Relaxed surfaces of PoB6O12 (R-3)

Miller indices refer to the conventional cell with roughly a = 6.9 Å, c = 16.6 Å. A slab's termination, or an adsorbate's site, needn't be the most stable one. Unless it was free, the lattice is the bulk crystal's, which may come from another functional.

A (0001) slab (12 B, 24 O and 2 Po atoms), relaxed in r2SCAN+rVV10:
38
Lattice="6.9906 0 0 -3.4953 6.0541 0 0 0 22.3724" pbc="T T F"
B 0.401 2.724 7.203
O -0.938 3.03 7.15
O 1.34 3.727 7.15
B -1.337 4.345 7.203
B 0.936 5.04 7.203
O -0.402 5.352 7.15
O 5.319 0.021 7.283
O 0.853 1.437 7.283
O 4.313 4.596 7.283
Po 0 0 8.453
O -0.815 1.463 9.616
O 2.635 4.616 9.616
O -1.82 6.028 9.616
B 2.558 1.009 9.71
B 4.838 1.711 9.71
B 3.09 3.335 9.71
O 3.901 0.703 9.768
O 2.153 2.324 9.768
O 4.432 3.027 9.768
O 2.559 1.009 12.605
O 4.837 1.712 12.605
O 3.09 3.333 12.605
B 3.901 0.701 12.662
B 2.152 2.325 12.662
B 4.433 3.027 12.662
O 0.815 2.573 12.757
O -1.675 4.062 12.757
O 0.86 5.474 12.757
Po 0 4.036 13.919
O -0.853 2.599 15.089
O 1.671 4.015 15.089
O -0.818 5.494 15.089
O 5.65 0.309 15.222
O 0.938 1.006 15.222
B -0.401 1.312 15.17
O 3.898 4.739 15.222
B 2.559 5.051 15.17
B -2.158 5.745 15.17

A (0001) slab (18 B, 36 O and 3 Po atoms), relaxed in r2SCAN+rVV10 with the first 19 atoms held:
57
Lattice="6.9906 0 0 -3.4953 6.0541 0 0 0 27.8211" pbc="T T F"
O 2.559 1.009 12.599
O 4.837 1.712 12.599
O 3.089 3.333 12.599
B 3.901 0.701 12.656
B 2.152 2.325 12.656
O 0.814 2.571 12.749
B 4.433 3.028 12.656
O -1.676 4.063 12.749
O 0.862 5.474 12.749
Po 0 4.036 13.911
O -0.862 2.598 15.072
O 1.676 4.009 15.072
O -0.814 5.501 15.072
O 5.649 0.306 15.222
O 0.936 1.009 15.222
B -0.406 1.317 15.165
O 3.901 4.739 15.222
B 2.558 5.044 15.165
B -2.152 5.747 15.165
B 0.401 2.724 7.203
O -0.938 3.03 7.15
O 1.34 3.727 7.15
B -1.337 4.345 7.203
B 0.936 5.04 7.203
O -0.402 5.352 7.15
O 5.319 0.021 7.283
O 0.853 1.437 7.283
O 4.313 4.596 7.283
Po 0 0 8.453
O -0.815 1.463 9.616
O 2.635 4.616 9.616
O -1.82 6.028 9.616
B 2.558 1.009 9.71
B 4.838 1.711 9.71
B 3.09 3.335 9.71
O 3.901 0.703 9.768
O 2.153 2.324 9.768
O 4.432 3.027 9.768
B 5.648 0.307 18.111
B 0.938 1.009 18.111
O -0.406 1.315 18.053
B 3.901 4.737 18.111
O 2.559 5.045 18.053
O -2.153 5.748 18.053
O 4.31 0.555 18.205
O 1.82 2.044 18.205
O 4.355 3.456 18.205
Po 3.495 2.018 19.368
O 2.642 0.581 20.538
O 5.167 1.997 20.538
O 2.678 3.476 20.538
B -0.936 3.033 20.618
B 1.337 3.727 20.618
B -0.401 5.348 20.618
O 0.402 2.721 20.671
O -1.34 4.345 20.671
O 0.938 5.042 20.671
